Relaxed crystal structures

NpPd7 (Fm-3m), relaxed in PBEsol:
{"group": "Fm-3m", "cell": {"a": 7.929}, "sites": [["Np", "4a", 0, 0, 0], ["Pd", "4b", 0.5, 0.5, 0.5], ["Pd", "24d", 0, 0.25, 0.25]]}

Y3Pd4 (R-3), no spin, relaxed in r2SCAN:
{"group": "R-3", "cell": {"a": 13.205, "c": 5.725}, "sites": [["Y", "18f", 0.0406, 0.21, 0.2368], ["Pd", "3a", 0, 0, 0], ["Pd", "3b", 0, 0, 0.5], ["Pd", "18f", 0.0524, 0.2708, 0.7217]]}
